Relaxed surfaces of ThNSb3 (P21/m)

Miller indices refer to the conventional cell with roughly a = 4.3 Å, b = 4.3 Å, c = 27.4 Å, beta = 91.0°. A slab's termination, or an adsorbate's site, needn't be the most stable one. Unless it was free, the lattice is the bulk crystal's, which may come from another functional.

A (001) slab (8 N, 24 Sb and 8 Th atoms), relaxed in r2SCAN+rVV10 with the first 28 atoms held:
40
Lattice="4.2694 0 0 0 8.6934 0 0 0 43.6793" pbc="T T F"
Th 3.202 3.247 13.852
Th 3.202 7.594 13.852
N 3.202 1.084 14.832
N 3.202 5.431 14.832
N 1.067 3.264 14.927
N 1.067 7.611 14.927
Th 1.067 1.084 15.96
Th 1.067 5.431 15.96
Sb 3.202 1.086 18.7
Sb 1.067 3.261 18.721
Sb 3.202 5.433 18.7
Sb 1.067 7.607 18.721
Th 3.202 3.263 21.461
Th 3.202 7.609 21.461
N 3.202 1.082 22.493
N 3.202 5.429 22.493
N 1.067 3.262 22.589
N 1.067 7.609 22.589
Th 1.067 1.099 23.568
Th 1.067 5.446 23.568
Sb 3.202 1.635 26.268
Sb 3.202 5.982 26.268
Sb 1.067 3.572 26.579
Sb 1.067 7.919 26.579
Sb 1.067 3.711 29.503
Sb 1.067 8.058 29.503
Sb 3.202 1.341 29.611
Sb 3.202 5.688 29.611
Sb 3.202 0.28 8.212
Sb 1.067 7.024 8.455
Sb 3.202 4.801 10.694
Sb 3.202 0.675 10.99
Sb 1.067 2.551 11.206
Sb 1.067 6.662 11.269
Sb 3.202 1.473 32.526
Sb 1.067 3.419 32.644
Sb 3.202 5.888 32.591
Sb 1.067 7.81 32.697
Sb 1.067 3.646 35.549
Sb 3.202 5.558 35.533

A (001) slab (4 N, 12 Sb and 4 Th atoms), relaxed in r2SCAN+rVV10 with the first 11 atoms held:
20
Lattice="4.2694 0 0 0 4.3467 0 0 0 40.6476" pbc="T T F"
Th 1.067 1.084 12.928
Sb 3.202 1.086 15.668
Sb 1.067 3.261 15.689
Th 3.202 3.263 18.43
N 3.202 1.082 19.462
N 1.067 3.262 19.558
Th 1.067 1.099 20.537
Sb 3.202 1.635 23.236
Sb 1.067 3.572 23.547
Sb 1.067 3.711 26.471
Sb 3.202 1.341 26.579
Sb 3.202 1.053 7.927
Sb 1.067 2.981 8.02
Th 3.202 3.253 10.823
N 3.202 1.083 11.86
N 1.067 3.259 11.897
Sb 3.202 1.438 29.626
Sb 1.067 3.403 29.651
Sb 1.067 3.62 32.558
Sb 3.202 1.184 32.691
